Relaxed structures from a DFT study of interstitial O next to interstitial O in Al2O3 (R-3c)

They can include metastable forms, forms that only their symmetry keeps from distorting, and reference structures, such as a clean host or a free molecule. Many lattices were held, and may come from another functional. Learned potentials proposed many of the starting structures, and made any amorphous part.

A supercell with the defect (76 Al and 116 O atoms, charge -2), relaxed in r2SCAN:
192
Lattice="4.7596 10.9917 -4.3321 7.1393 -9.6178 -4.3321 -11.8989 -1.374 -4.3321" pbc="T T T"
Al -0.024 0.01 -11.072
Al -2.398 1.389 -10.668
Al -0.016 -2.741 -10.599
Al 2.374 1.37 -10.574
O -0.911 -4.134 -9.773
O -3.106 -2.873 -9.764
O 1.646 -2.864 -9.761
O 4.009 -1.272 -9.75
O -3.108 2.885 -9.754
O -3.103 -5.367 -9.743
O -0.742 -1.256 -9.745
O -3.293 0.002 -9.744
O 1.454 -0.001 -9.741
O 6.169 -0.034 -9.748
O -0.743 1.259 -9.747
O 4.017 1.253 -9.738
O 1.645 2.86 -9.733
O -0.909 4.145 -9.725
O -3.102 5.392 -9.743
O 8.553 1.195 -9.529
Al -4.748 -5.46 -8.896
Al 0.006 -5.498 -8.929
Al 2.371 -1.38 -8.909
Al 7.144 -1.374 -8.902
Al -4.764 2.748 -8.936
Al -0.02 2.743 -8.907
Al 4.767 2.729 -8.901
Al -2.358 6.865 -8.89
Al -2.399 -1.396 -8.85
Al 9.478 -0.022 -8.483
Al -2.376 -4.13 -8.442
Al 2.401 -4.137 -8.442
Al -4.75 0.005 -8.422
Al -0.016 -0.006 -8.435
Al 4.749 -0.016 -8.419
Al -2.391 4.123 -8.428
Al 2.377 4.106 -8.416
Al -4.765 8.241 -8.386
Al -4.748 -8.184 -8.307
O -3.87 -1.426 -7.671
O -4.061 1.57 -7.677
O -1.637 -8.354 -7.562
O 0.73 -6.773 -7.587
O -6.198 -5.483 -7.566
O -1.452 -5.517 -7.598
O 3.304 -5.5 -7.581
O 0.742 -4.281 -7.633
O -4.022 -4.229 -7.575
O 5.489 -4.209 -7.592
O -1.638 -2.682 -7.648
O -6.418 -2.632 -7.574
O 3.125 -2.648 -7.603
O 7.852 -2.649 -7.572
O 0.945 -1.398 -7.63
O 5.662 -1.383 -7.579
O 10.442 -1.371 -7.581
O -6.413 -0.1 -7.574
O 3.101 -0.123 -7.565
O 0.722 1.477 -7.579
O 5.476 1.467 -7.583
O 10.257 1.496 -7.629
O 3.291 2.731 -7.575
O -6.239 2.773 -7.592
O -1.47 2.757 -7.591
O -4.04 4.044 -7.593
O 0.725 4.011 -7.577
O 5.485 3.98 -7.59
O -6.41 5.618 -7.593
O -1.648 5.61 -7.578
O 3.106 5.583 -7.581
O -3.83 6.875 -7.57
O 0.928 6.874 -7.591
O -6.409 8.144 -7.568
O -1.651 8.126 -7.574
O -4.03 9.726 -7.578
O -3.803 -9.602 -7.531
O -6.387 -8.307 -7.518
O -4.01 -6.723 -7.544
O 7.846 -0.154 -7.535
O -1.63 -0.116 -7.515
O 8.032 2.762 -7.525
Al 0.001 -2.81 -6.877
Al -4.735 -2.725 -6.752
Al 9.51 -2.727 -6.75
Al -7.128 -6.865 -6.728
Al -2.364 -6.867 -6.726
Al 2.387 -6.895 -6.749
Al 4.762 -2.748 -6.742
Al -7.147 1.397 -6.749
Al -2.459 1.404 -6.739
Al 2.368 1.36 -6.723
Al 7.144 1.366 -6.739
Al -4.767 5.501 -6.747
Al 0.009 5.51 -6.738
Al 4.755 5.459 -6.749
Al -2.388 9.611 -6.736
Al 0.021 -5.556 -6.279
Al 4.784 -5.49 -6.267
Al 2.365 -1.426 -6.257
Al 7.139 -1.361 -6.251
Al -7.115 -1.346 -6.256
Al 4.748 2.725 -6.257
Al -9.497 2.784 -6.258
Al -4.769 2.756 -6.277
Al -0.008 2.778 -6.271
Al 7.144 6.846 -6.267
Al 2.385 6.907 -6.257
Al 2.365 -9.672 -6.25
Al -4.753 -5.482 -6.246
Al -2.38 6.868 -6.249
Al -2.373 -1.247 -6.025
O -3.494 0.185 -5.808
O -0.542 -1.686 -5.589
O -0.733 -4.12 -5.452
O 1.54 -2.912 -5.521
O 1.639 -8.152 -5.43
O -0.922 -6.897 -5.416
O 3.871 -6.903 -5.444
O 1.678 -5.663 -5.434
O -3.105 -5.612 -5.408
O 6.428 -5.532 -5.407
O -5.475 -4.004 -5.408
O 4.069 -4.027 -5.415
O -8.026 -2.737 -5.388
O -3.289 -2.734 -5.411
O 6.217 -2.725 -5.402
O -10.239 -1.495 -5.416
O -5.509 -1.5 -5.403
O 4.01 -1.498 -5.401
O -7.88 0.117 -5.415
O 1.595 0.08 -5.407
O 6.378 0.116 -5.422
O -5.746 1.417 -5.423
O 3.804 1.359 -5.407
O -10.37 1.461 -5.36
O -0.941 1.455 -5.437
O 1.638 2.635 -5.416
O 6.379 2.629 -5.416
O -7.871 2.656 -5.423
O -3.127 2.661 -5.422
O -5.485 4.235 -5.432
O 4.025 4.227 -5.425
O -0.726 4.254 -5.421
O -3.299 5.495 -5.417
O 1.463 5.498 -5.428
O 6.216 5.487 -5.429
O -0.732 6.762 -5.419
O 4.047 6.76 -5.432
O 1.64 8.305 -5.385
O 6.449 8.335 -5.376
O 3.838 9.625 -5.382
O 6.587 -7.955 -5.205
Al -0.162 -0.057 -4.875
Al 4.827 -8.363 -4.84
Al 2.437 -4.198 -4.591
Al -2.382 -4.141 -4.577
Al -9.52 0.028 -4.562
Al -4.793 0.039 -4.618
Al 4.744 0.003 -4.569
Al -2.375 4.11 -4.58
Al 2.377 4.126 -4.576
Al 4.752 8.26 -4.583
O -1.934 -0.433 -4.359
Al 0.05 -2.945 -4.245
Al 2.409 -6.926 -4.09
Al 4.781 -2.751 -4.089
Al -4.757 -2.729 -4.083
Al -7.148 1.376 -4.097
Al -0.002 5.51 -4.097
Al 4.757 5.512 -4.102
Al 2.313 1.378 -4.046
Al -2.319 1.342 -3.908
O 1.136 -1.737 -3.388
O 3.135 -5.414 -3.266
O 0.953 -4.232 -3.289
O -1.593 -2.908 -3.298
O 0.042 -0.837 -3.254
O -6.239 -0.009 -3.258
O -4.069 1.258 -3.29
O 3.113 2.877 -3.26
O 3.112 5.405 -3.261
O 3.172 -2.914 -3.217
O -4.047 -1.263 -3.232
O 3.3 0.002 -3.23
O -1.615 2.936 -3.241
O 0.941 4.173 -3.244
O 0.749 1.406 -3.144
Al -2.213 -1.234 -2.707
O -1.746 0.535 -2.367
Al 2.527 -1.411 -2.32
Al 0.047 2.846 -2.337
Al -0.028 0.198 -1.772
